Relaxed surfaces of RuBi7N8O32 (P2)

Miller indices refer to the conventional cell with roughly a = 8.0 Å, b = 9.2 Å, c = 8.0 Å, beta = 90.1°. A slab's termination, or an adsorbate's site, needn't be the most stable one. Unless it was free, the lattice is the bulk crystal's, which may come from another functional.

A (010) slab (28 Bi, 32 N, 128 O and 4 Ru atoms), relaxed in r2SCAN+rVV10 with the first 112 atoms held:
192
Lattice="11.212 0 0 -0.0566 11.2317 0 0 0 32.8034" pbc="T T F"
O 9.802 1.31 11.708
O 1.336 1.43 11.728
O 4.241 4.186 11.728
O 6.988 4.306 11.708
O 4.167 6.925 11.708
O 6.914 7.046 11.728
O 9.819 9.802 11.728
O 1.354 9.922 11.708
O 4.194 1.333 11.777
O 7.012 1.495 11.773
O 9.778 4.121 11.773
O 1.383 4.283 11.777
O 9.772 6.949 11.777
O 1.378 7.111 11.773
O 4.144 9.737 11.773
O 6.961 9.899 11.777
Bi 8.371 0.022 12.987
Bi 0.002 2.845 12.985
Bi 5.576 2.771 12.985
Bi 2.737 5.637 12.987
Bi 8.418 5.594 12.987
Bi 11.154 8.387 12.985
Bi 5.579 8.461 12.985
Bi 2.784 11.21 12.987
O 0.766 0.778 14.447
O 3.548 2.028 14.433
O 9.166 2.039 14.424
O 2.029 3.588 14.433
O 7.624 3.577 14.424
O 4.811 4.838 14.447
O 6.344 6.394 14.447
O 9.126 7.644 14.433
O 3.531 7.655 14.424
O 1.99 9.193 14.424
O 7.607 9.204 14.433
O 10.389 10.453 14.447
O 6.361 0.785 14.46
O 10.429 4.831 14.46
O 0.727 6.401 14.46
O 4.795 10.447 14.46
N 0 0 15.128
N 5.606 0 15.144
N 2.789 2.808 15.117
N 8.395 2.808 15.107
N -0.028 5.616 15.144
N 5.578 5.616 15.128
N 2.761 8.424 15.107
N 8.367 8.424 15.117
O 0 0 16.323
O 5.606 0 16.339
O 2.789 2.808 16.31
O 8.395 2.808 16.302
O -0.028 5.616 16.339
O 5.578 5.616 16.323
O 2.761 8.424 16.302
O 8.367 8.424 16.31
O 8.408 0.031 16.465
O 0.028 2.808 16.47
O 5.55 2.808 16.47
O 2.774 5.647 16.465
O 8.382 5.585 16.465
O 5.606 8.423 16.47
O 11.127 8.424 16.47
O 2.748 11.201 16.465
N 2.785 0.056 17.661
N 5.625 2.847 17.668
N 11.165 2.769 17.668
N 2.793 5.56 17.661
N 8.363 5.672 17.661
N 5.531 8.385 17.668
N -0.01 8.463 17.668
N 8.37 11.175 17.661
O 2.047 0.868 18.284
O 10.383 2.01 18.293
O 6.407 3.606 18.293
O 3.531 4.748 18.284
O 7.625 6.484 18.284
O 4.749 7.625 18.293
O 0.772 9.222 18.293
O 9.108 10.364 18.284
O 7.675 0.717 18.396
O 4.861 2.075 18.403
O 0.717 3.541 18.403
O 9.115 4.899 18.396
O 2.041 6.333 18.396
O 10.438 7.691 18.403
O 6.295 9.157 18.403
O 3.481 10.515 18.396
Bi 5.606 0 19.727
Bi 2.789 2.808 19.668
Bi 8.395 2.808 19.675
Bi -0.028 5.616 19.727
Bi 2.761 8.424 19.675
Bi 8.367 8.424 19.668
Ru 0 0 20.523
Ru 5.578 5.616 20.523
O 9.802 1.31 20.943
O 6.988 4.306 20.943
O 4.167 6.925 20.943
O 1.354 9.922 20.943
O 4.194 1.333 21.012
O 1.336 1.43 20.962
O 7.012 1.495 21.008
O 9.778 4.121 21.008
O 4.241 4.186 20.962
O 1.383 4.283 21.012
O 9.772 6.949 21.012
O 6.914 7.046 20.962
O 1.378 7.111 21.008
O 4.144 9.737 21.008
O 9.819 9.802 20.962
O 6.961 9.899 21.012
O 8.06 0.367 7.356
O 5.193 2.443 7.351
O 0.385 3.173 7.351
O 8.73 5.249 7.356
O 2.425 5.983 7.356
O 10.771 8.059 7.351
O 5.962 8.789 7.351
O 3.096 10.864 7.356
N 2.901 0.164 8.396
N 5.712 2.718 8.392
N 11.078 2.898 8.392
N 2.677 5.452 8.396
N 8.478 5.78 8.396
N 0.078 8.334 8.392
N 5.443 8.514 8.392
N 8.255 11.068 8.396
O 2.279 1.26 8.493
O 10.005 2.254 8.504
O 6.785 3.362 8.504
O 3.299 4.356 8.493
O 7.857 6.876 8.493
O 4.371 7.87 8.504
O 1.15 8.978 8.504
O 8.876 9.972 8.493
O 7.943 0.381 9.538
O 5.161 2.332 9.537
O 0.416 3.284 9.537
O 8.847 5.235 9.538
O 2.309 5.997 9.538
O 10.739 7.948 9.537
O 5.994 8.9 9.537
O 3.212 10.851 9.538
Bi 2.789 2.808 10.362
Bi 8.395 2.808 10.391
Bi 2.761 8.424 10.391
Bi 8.367 8.424 10.362
Bi 5.606 0 10.546
Bi -0.028 5.616 10.546
Ru 0 0 11.35
Ru 5.578 5.616 11.35
Bi 8.369 0.022 22.213
Bi 0.002 2.846 22.211
Bi 5.576 2.77 22.211
Bi 2.735 5.638 22.213
Bi 8.42 5.593 22.213
Bi 11.154 8.386 22.211
Bi 5.58 8.462 22.211
Bi 2.786 11.209 22.213
O 0.775 0.773 23.731
O 6.37 0.78 23.709
O 3.559 2.034 23.7
O 9.171 2.041 23.682
O 2.019 3.581 23.7
O 7.619 3.575 23.682
O 4.803 4.843 23.731
O 10.42 4.836 23.709
O 0.736 6.396 23.709
O 6.352 6.389 23.731
O 3.537 7.656 23.682
O 9.137 7.65 23.7
O 1.985 9.191 23.682
O 7.596 9.197 23.7
O 4.786 10.452 23.709
O 10.381 10.458 23.731
N 0 0 24.413
N 5.606 0 24.4
N 2.789 2.808 24.39
N 8.395 2.808 24.37
N -0.028 5.616 24.4
N 5.578 5.616 24.413
N 2.761 8.424 24.37
N 8.367 8.424 24.39
O 0 0 25.608
O 5.606 0 25.59
O 2.789 2.808 25.581
O 8.395 2.808 25.562
O -0.028 5.616 25.59
O 5.578 5.616 25.608
O 2.761 8.424 25.562
O 8.367 8.424 25.581
